Relaxed structures: amorphous Si57Al43 oxynitride with 54% N

A learned potential made each cell by melting and quenching, and DFT then relaxed it at 0 K.

A cell of the glass, with its volume free (Al18N32O27Si24), relaxed in r2SCAN+rVV10:
101
Lattice="10.5141 0 0 0 10.5141 0 0 0 10.5141" pbc="T T T"
O 8.279 8.447 0.056
Al 1.131 7.383 0.158
Al 4.233 8.286 0.342
N 3.424 9.946 0.33
O 4.748 5.678 0.406
Si 0.544 4.65 0.471
Si 4.231 0.947 0.578
Al 5.903 4.435 0.599
N 7.812 4.493 0.687
N 2.215 4.671 0.836
O 5.749 0.788 0.919
Si 9.054 3.172 0.992
N 8.501 1.725 1.605
N 9.751 9.743 1.633
Al 1.747 0.852 1.716
O 3.272 1.773 1.697
O 5.167 3.378 1.749
Si 8.382 8.64 1.764
O 1.008 7.5 1.889
O 4.602 7.84 2.005
Al 6.998 0.767 2.055
Al 3.324 3.811 2.08
N 9.971 4.422 2.07
Si 8.428 5.308 2.132
Si 9.67 0.747 2.466
N 7.136 9.5 2.459
N 0.493 1.731 2.648
N 8.243 6.99 2.552
O 4.141 5.171 3.017
Al 5.611 8.893 3.123
O 1.936 9.739 3.096
Si 4.225 6.726 3.202
Al 6.032 3.396 3.286
Si 1.466 8.065 3.308
N 7.289 4.779 3.373
O 6.623 1.715 3.517
Al 0.326 3.365 3.523
O 2.213 3.515 3.511
O 2.858 7.34 3.802
N 4.559 10.208 3.772
O 9.172 0.357 3.955
Si 7.232 6.422 3.957
N 5.651 7.21 4.135
Si 2.994 10.301 4.289
Al 5.406 1.033 4.608
O 0.479 7.908 4.568
N 4.756 2.891 4.653
Si 2.983 2.873 4.838
N 2.563 1.247 5.061
N 10.125 3.783 5.267
O 8.383 8.851 5.42
Si 9.196 10.238 5.396
O 2.634 9.375 5.599
N 7.564 6.241 5.679
Al 5.563 6.751 5.998
Si 5.414 3.627 6.089
N 2.409 3.787 6.129
Al 8.528 4.508 6.076
N 6.034 0.382 6.248
O 7.038 3.145 6.174
N 4.828 5.177 6.326
Al 0.681 8.134 6.308
N 8.645 1.008 6.425
N 0.129 10.008 6.419
Al 1.817 0.569 6.643
Si 0.758 3.577 6.56
Al 8.336 7.634 6.679
N 4.841 8.305 6.839
Si 7.156 1.516 6.886
Si 6.086 9.409 7.044
Si 3.189 8.747 7.051
O 2.109 7.562 7.166
Si 3.544 4.394 7.306
O 9.954 7.163 7.328
N 4.595 2.906 7.368
Si 9.906 0.723 7.493
N 0.685 1.986 7.459
O 0.75 4.82 7.604
N 8.748 4.791 7.906
N 7.363 8.698 7.885
N 2.712 10.113 8.023
Si 10.144 5.709 8.312
O 6.722 1.655 8.439
N 3.177 4.955 8.742
Si 5.358 2.527 8.788
N 9.522 0.592 9.07
Al 7.637 4.859 9.285
Al 0.323 1.922 9.383
O 7.07 6.462 9.352
O 6.125 3.832 9.452
Si 7.072 8.049 9.481
Si 2.193 10.086 9.661
O 4.245 1.908 9.765
O 0.932 8.895 9.808
O 5.641 8.57 9.941
N 0.108 6.023 9.972
Si 3.273 5.526 10.227
N 10.239 3.314 10.306
O 2.887 7.19 10.348
N 1.259 0.778 10.44
Al 10.113 10.028 10.365

A cell of the glass, with its volume free (Al18N32O27Si24), relaxed in r2SCAN+rVV10:
101
Lattice="10.4489 0 0 0 10.4489 0 0 0 10.4489" pbc="T T T"
Al 1.754 0.892 0.001
Al 1.372 8.08 0.017
O 5.305 1.727 0.221
Al 8.364 4.515 0.165
O 8.377 0.436 0.319
O 0.153 1.675 0.307
N 10.252 4.725 0.339
Al 2.817 5.905 0.56
Si 4.197 8.695 0.627
O 8.368 6.49 0.971
Si 9.109 7.943 1.04
Al 6.512 6.508 1.138
N 2.9 7.684 1.133
N 5.646 8.126 1.245
O 3.901 10.184 1.279
O 0.237 7.939 1.356
O 8.002 3.929 1.736
O 1.742 0.757 1.822
Al 5.403 1.592 1.934
Si 0.399 4.738 1.909
O 1.942 5.22 1.892
Si 8.17 0.073 1.96
N 8.106 8.829 2.031
Al 0.163 1.52 2.17
N 6.56 0.284 2.415
Si 6.442 9.02 2.447
Si 3.077 0.231 2.664
N 5.654 3.251 2.694
N 0.282 3.246 2.785
N 6.213 5.892 2.818
Si 6.931 4.302 2.864
Al 2.515 7.74 2.979
N 9.422 0.424 3.067
N 3.93 1.538 3.195
O 9.976 5.612 3.188
O 2.79 9.392 3.522
Si 4.547 2.945 3.876
Al 1.655 3.072 4.041
Si 5.511 6.837 4.05
O 3.851 7.04 4.118
N 6.067 8.502 4.059
Al 9.596 4.083 4.196
N 1.319 7.256 4.238
O 3.202 3.893 4.273
N 7.786 4.106 4.342
O 9.164 8.095 4.27
Si 10.203 6.85 4.409
Si 9.241 9.725 4.465
O 1.473 1.445 4.577
O 0.621 3.835 5.225
Si 6.231 9.589 5.374
O 0.103 9.897 5.445
N 5.287 3.36 5.498
N 5.886 6.032 5.538
Al 2.541 7.376 5.526
O 5.269 0.405 5.599
Si 6.687 4.434 5.564
N 7.88 10.142 5.566
Si 0.61 0.943 5.832
N 9.85 5.961 5.887
Al 3.709 4.379 6.007
O 9.602 1.733 6.058
Al 0.913 4.955 6.508
N 2.587 5.761 6.498
Al 5.178 1.824 6.606
O 5.576 8.619 6.722
Si 8.391 0.858 6.773
O 3.21 2.894 6.897
N 7.59 4.435 7.019
Si 5.988 6.955 7.016
O 7.058 1.87 7.128
Si 8.647 5.826 7.061
N 2.479 8.448 7.125
N 1.49 0.919 7.321
N 7.601 7.086 7.485
Si 1.834 9.77 7.945
Si 2.036 2.53 8.016
Al 2.964 6.806 8.039
O 4.764 0.912 8.143
N 0.958 3.913 8.116
N 4.821 6.336 8.111
Si 7.166 3.246 8.177
N 8.99 0.43 8.305
Al 5.184 9.604 8.305
N 5.445 3.452 8.59
O 9.486 5.777 8.566
O 6.717 9.583 9.013
Si 5.302 5.123 9.242
Si 0.487 5.1 9.298
Al 8.044 6.909 9.26
Si 4.53 2.116 9.363
N 8.256 3.133 9.399
Si 8.239 9.809 9.379
N 2.809 2.128 9.503
N 1.713 6.388 9.473
O 4.176 8.789 9.451
N 1.532 9.703 9.586
Al 9.226 1.688 9.677
N 8.96 8.375 9.835
N 6.801 5.608 9.939
O 4.213 5.088 10.442

A cell of the glass, with its volume free (Al18N32O27Si24), relaxed in r2SCAN+rVV10:
101
Lattice="10.5963 0 0 0 10.5963 0 0 0 10.5963" pbc="T T T"
O 7.201 1.809 0.197
N 9.663 6.701 0.203
Si 8.044 7.123 0.231
N 0.859 9.125 0.192
N 8.866 3.888 0.31
Al 5.911 5.618 0.277
N 0.926 1.553 0.788
O 0.961 4.44 0.805
O 8.023 8.67 0.804
O 4.496 6.388 0.938
O 4.331 2.077 1.063
Al 9.852 5.117 1.135
Si 8.033 2.785 1.203
O 3.305 8.867 1.174
O 1.512 6.962 1.271
O 7.25 6.076 1.455
Si 1.76 8.597 1.525
O 5.679 8.682 1.649
Si 4.378 7.798 1.7
Si 7.151 9.016 2.115
O 9.19 1.875 2.212
Si 5.056 2.85 2.342
N 6.793 3.467 2.259
Al 2.125 4.484 2.29
Si 0.36 1.829 2.36
O 3.972 4.267 2.572
O 7.048 10.564 2.684
O 0.897 3.288 2.844
Si 7.52 4.995 2.771
N 9.204 5.035 2.883
N 1.472 8.775 3.174
O 9.565 9.795 3.153
Al 8.585 0.603 3.338
N 3.998 7.337 3.349
O 7.561 8.09 3.358
Al 4.657 5.598 3.701
N 0.699 0.971 3.849
N 4.997 2.022 3.798
Al 2.165 7.245 3.937
Si 0.406 9.864 3.861
Al 10.516 4.473 3.953
N 1.643 5.445 3.974
N 6.477 5.643 3.988
Al 6.048 0.581 4.207
O 4.673 9.983 4.321
Si 7.113 7.16 4.606
Si 4.421 8.449 4.715
N 7.855 1.191 4.851
N 2.397 2.97 5.113
N 10.271 3.246 5.233
Si 0.936 2.103 5.304
Al 3.99 2.209 5.278
Si 2.427 4.609 5.429
N 4.122 5.16 5.421
O 0.301 9.285 5.431
N 8.567 6.836 5.473
N 5.845 7.933 5.46
N 2.88 7.881 5.619
Al 8.636 2.676 5.66
O 7.611 4.048 5.842
Al 5.867 4.5 6.045
Si 9.427 8.095 6.211
Al 8.043 0.363 6.518
O 5.252 2.872 6.478
Si 1.489 8.553 6.477
O 3.761 1.033 6.712
Al 8.275 5.48 6.698
N 6.253 0.282 6.825
N 1.009 1.28 6.788
Al 3.539 6.405 6.764
N 8.356 9.219 6.752
N 0.261 7.459 6.906
Al 6.471 9.045 6.862
N 1.949 5.278 6.963
O 9.025 1.662 7.21
O 6.541 5.79 7.162
Si 5.231 1.441 7.407
O 2.119 9.404 7.629
Al 2.403 0.499 7.71
Si 0.496 5.969 7.763
N 9.563 5.256 7.899
Si 10.488 1.593 8.02
O 5.657 8.292 8.139
N 4.279 6.028 8.394
Si 5.829 6.723 8.407
O 7.489 3.274 8.568
O 10.564 0.292 9.033
N 5.102 1.873 9.035
N 0.078 2.941 9.024
Al 2.799 5.165 9.01
Al 9.081 3.918 9.084
N 1.333 6.349 9.227
N 2.603 0.773 9.544
Si 6.427 2.77 9.664
N 6.903 6.6 9.703
N 2.76 3.489 9.884
Si 3.703 2.034 10.073
Si 1.109 0.174 10.223
Si 1.137 3.07 10.338
O 5.693 4.011 10.398
Si 0.613 7.29 10.44

A cell of the glass, with its volume free (Al18N32O27Si24), relaxed in r2SCAN+rVV10:
101
Lattice="10.5148 0 0 0 10.5148 0 0 0 10.5148" pbc="T T T"
Al 5.753 1.641 0.143
O 1.116 0.499 0.214
O 1.508 3.775 0.338
O 3.81 4.112 0.309
O 8.923 9.905 0.423
O 3.841 0.983 0.48
Si 10.441 4.116 0.534
N 6.745 7.885 0.487
Si 7.257 9.561 0.6
N 10.252 5.782 0.893
O 6.007 5.332 1.214
Al 0.577 7.441 1.219
N 2.303 8.095 1.369
O 10.031 2.945 1.578
Al 2.823 3.993 1.813
Si 6.461 6.736 1.787
N 5.806 1.975 1.925
O 6.961 9.868 2.193
Al 4.186 1.124 2.281
Si 9.341 5.997 2.288
O 9.79 7.656 2.491
Al 3.612 8.235 2.607
N 3.066 2.487 2.737
O 5.338 7.552 2.713
N 7.745 6.152 2.897
Si 9.624 2.37 3.041
O 2.412 5.337 2.964
N 9.578 0.67 3.23
O 8.087 2.906 3.164
N 4.219 9.942 3.24
Si 6.501 2.458 3.349
O 10.119 5.049 3.276
Al 7.891 0.098 3.527
Al 5.921 9.077 3.671
Si 9.196 8.115 4.042
O 1.696 0.296 4.058
Al 2.112 2.136 4.132
O 5.764 3.64 4.221
N 0.305 2.732 4.317
Si 0.102 0.056 4.415
N 6.601 1.079 4.416
Si 2.585 5.998 4.447
N 2.991 7.783 4.413
N 7.789 8.959 4.361
O 0.014 8.954 4.46
Si 8.001 5.748 4.606
Al 2.998 9.722 4.644
Al 0.012 4.513 4.829
N 4.132 5.681 5.093
N 9.223 6.794 5.084
O 8.715 4.321 5.207
Si 5.412 4.661 5.412
O 5.584 8.298 5.354
O 6.645 5.765 5.461
N 1.285 5.643 5.619
Si 4.294 7.322 5.617
N 2.284 2.269 5.975
N 10.357 0.596 6.051
Si 6.663 1.119 6.12
Si 0.598 2.154 6.063
Al 10.493 7.263 6.404
Al 7.433 8.638 6.356
O 3.298 10.186 6.351
Si 8.666 3.597 6.717
N 7.456 2.482 6.828
N 7.275 10.314 6.832
N 10.464 3.527 6.889
O 5.273 4.027 6.891
Al 3.427 1.367 7.043
N 1.049 8.662 7.054
N 3.744 7.412 7.191
N 9.128 8.448 7.218
Si 10.264 9.777 7.21
N 5.247 1.375 7.278
Si 1.174 4.966 7.277
Al 2.75 8.918 7.512
O 8.07 4.695 7.708
Si 6.018 2.866 7.805
N 10.474 6.011 7.983
N 2.654 4.78 8.131
O 6.44 8.341 8.214
Al 6.303 10.163 8.318
Si 3.724 6.248 8.431
O 10.18 0.087 8.649
O 2.706 1.833 8.846
Si 9.081 5.286 8.805
Al 9.752 7.637 8.807
N 5.297 6.044 9.138
N 8.279 6.634 9.349
N 2.904 9.606 9.256
Si 6.628 7.154 9.359
N 5.924 3.048 9.465
Al 2.706 3.586 9.519
O 2.705 6.94 9.529
O 9.571 3.98 9.682
Si 2.618 0.585 9.995
N 6.451 0.069 10.053
N 0.41 8.414 10.116
Si 2.254 8.329 10.192
Si 10.36 10.079 10.181
Al 5.422 4.601 10.286

A cell of the glass, with its volume free (Al18N32O27Si24), relaxed in r2SCAN+rVV10:
101
Lattice="10.469 0 0 0 10.469 0 0 0 10.469" pbc="T T T"
O 4.154 2.273 0.015
Al 6.761 7.418 0.313
N 3.019 10.281 0.445
Si 0.894 5.054 0.64
O 0.499 1.164 0.735
O 4.794 4.63 0.655
Si 7.515 10.234 0.743
N 0.76 6.762 0.822
Si 1.321 10.287 0.799
O 8.935 2.754 1.052
Si 3.521 3.547 1.054
N 6.009 0.034 1.445
O 3.401 7.154 1.507
O 7.411 4.889 1.6
O 2.366 2.44 1.761
Al 4.241 10.257 1.811
Al 0.305 2.43 1.927
O 8.609 10.351 1.951
O 6.474 2.545 2.124
Si 7.832 3.404 2.092
N 0.437 4.312 2.085
N 6.139 7.3 2.058
Al 1.696 7.663 2.115
O 1.289 9.329 2.076
Si 4.582 7.459 2.679
Si 6.131 1.101 2.8
O 3.859 3.826 2.799
Al 7.178 6.094 2.985
O 4.081 9.002 3.165
N 4.501 1.063 3.314
Al 3.054 2.213 3.362
Al 10.432 5.449 3.382
Si 8.886 0.327 3.466
N 10.17 1.455 3.513
O 8.345 3.51 3.638
N 0.91 7.266 3.722
N 8.837 6.498 3.75
Si 4.511 4.829 3.927
O 2.161 0.5 3.971
N 7.277 0.745 4.012
N 6.178 4.917 4.034
N 4.097 6.493 3.955
Si 9.754 7.869 4.214
O 9.337 9.405 4.221
Al 3.701 10.31 4.493
O 1.829 2.764 4.58
Si 0.914 1.331 4.667
Si 7.218 3.869 4.843
N 0.548 5.166 5.181
Si 1.181 6.787 5.377
N 3.719 4.421 5.451
Si 7.014 1.207 5.665
N 6.226 2.745 5.725
Al 1.869 4.047 5.823
Al 4.001 6.303 5.773
O 8.045 4.67 5.93
Al 9.36 5.732 5.917
N 10.126 7.546 5.931
O 8.506 1.411 6.16
N 3.644 0.16 6.302
N 0.777 1.004 6.309
N 2.496 7.038 6.371
O 6.295 10.427 6.459
Al 5.057 3.905 6.619
O 5.257 5.833 6.984
Si 2.141 0.426 7.2
Al 9.723 1.285 7.327
Al 0.003 8.721 7.303
Si 4.946 10.134 7.336
N 1.418 4.008 7.597
N 4.643 8.371 7.588
N 1.718 9.284 7.622
O 9.429 5.401 7.755
O 7.363 7.181 7.772
Si 2.843 8.021 7.764
O 9.466 10.048 7.928
Si 5.716 7.046 8.058
O 4.422 3.419 8.183
Si 10.393 4.088 8.381
N 2.381 1.428 8.606
N 9.589 2.616 8.587
Al 2.642 3.306 8.739
Si 8.629 6.568 8.669
N 5.009 0.552 8.81
N 9.869 7.732 8.831
Al 5.508 2.321 9.19
N 2.436 7.262 9.252
Si 9.128 9.549 9.505
Si 3.541 0.823 9.679
N 6.987 3.2 9.691
N 5.439 6.567 9.68
Si 0.849 7.643 9.845
Si 8.468 2.33 9.858
O 10.376 4.722 9.871
N 8.313 0.64 9.955
O 7.903 6.058 10.022
O 0.389 9.341 10.182
Al 6.467 4.832 10.42
Al 3.656 6.167 10.362
N 7.841 8.777 10.376
N 2.471 4.489 10.463

A cell of the glass, with its volume free (Al18N32O27Si24), relaxed in r2SCAN+rVV10:
101
Lattice="10.443 0 0 0 10.443 0 0 0 10.443" pbc="T T T"
N 8.465 2.174 0.123
O 0.596 10.173 0.094
Si 3.901 0.983 0.237
N 9.531 4.715 0.166
O 4.26 4.917 0.18
N 3.75 9.678 0.183
N 9.794 7.668 0.442
N 6.523 6.639 0.506
Si 0.084 6.035 0.582
Al 7.823 7.959 0.562
Si 6.778 2.097 0.675
N 0.785 2.397 0.776
Si 2.885 5.289 0.927
Si 9.633 3.143 0.961
N 6.454 3.581 1.405
O 3.351 1.538 1.709
Al 3.335 8.608 1.684
Al 6.62 5.378 1.794
O 8.167 9.074 1.871
Si 1.966 2.43 2.038
O 2.849 3.911 1.975
N 3.039 6.627 2.045
O 6.985 1.204 2.065
N 0.426 5.879 2.244
O 1.474 8.587 2.218
Al 4.81 3.617 2.323
Al 10.014 9.032 2.3
N 9.346 3.198 2.647
Si 1.531 7.004 2.82
O 9.704 0.233 2.936
Al 7.875 0.012 2.97
N 5.172 5.34 3.004
Al 7.356 2.881 3.111
O 4.474 8.316 3.058
Al 9.583 4.963 3.172
N 7.823 5.321 3.185
Si 4.328 6.714 3.399
O 1.333 2.086 3.454
Al 10.021 1.807 3.78
N 5.58 2.856 3.813
O 9.806 8.118 3.801
O 8.214 1.723 4.325
N 1.62 6.987 4.508
O 7.012 9.942 4.478
Al 5.24 4.478 4.829
Si 7.783 5.812 4.795
O 7.293 7.355 4.838
Si 10.438 7.263 4.983
N 9.581 5.708 5.089
N 4.143 6.207 5.138
Al 5.105 1.829 5.204
O 4.044 0.452 5.379
Si 2.507 5.952 5.543
Si 6.739 8.682 5.535
N 1.836 4.457 5.591
Al 7.879 0.73 5.796
N 6.805 4.858 5.812
O 10.212 2.794 5.905
O 4.366 3.29 5.968
N 9.807 0.381 6.122
Al 0.122 4.48 6.114
O 5.346 8.425 6.271
O 6.367 1.481 6.395
N 0.213 8.08 6.473
Al 2.766 3.283 6.634
Si 3.218 0.349 6.739
N 2.064 1.571 6.742
N 7.841 9.24 6.711
Si 0.367 1.557 6.852
Si 9.577 9.33 6.862
Al 4.495 7.064 6.978
N 2.499 6.6 7.259
Si 6.767 4.893 7.503
Si 1.613 8.06 7.477
N 2.681 9.371 7.537
O 0.322 5.022 7.908
O 4.489 0.347 8.033
O 8.574 3.263 8.067
O 8.038 5.719 8.108
Al 5.938 1.608 8.223
N 5.513 5.955 8.16
O 5.988 3.518 8.261
N 2.964 4.069 8.295
Si 7.769 9.577 8.441
N 7.566 0.795 8.509
Si 1.888 5.306 8.509
N 0.025 1.613 8.591
N 9.462 9.318 8.567
Al 9.218 4.696 8.815
O 4.485 7.94 8.822
Si 8.773 1.883 8.916
Si 3.823 9.434 8.907
Al 4.593 4.439 8.963
O 1.229 8.002 9.056
Si 5.966 7.168 9.421
N 6.967 8.543 9.425
O 2.623 1.33 9.667
Si 0.028 8.813 9.781
Si 1.014 1.263 9.944
N 5.402 1.623 10.166
N 1.658 5.693 10.224
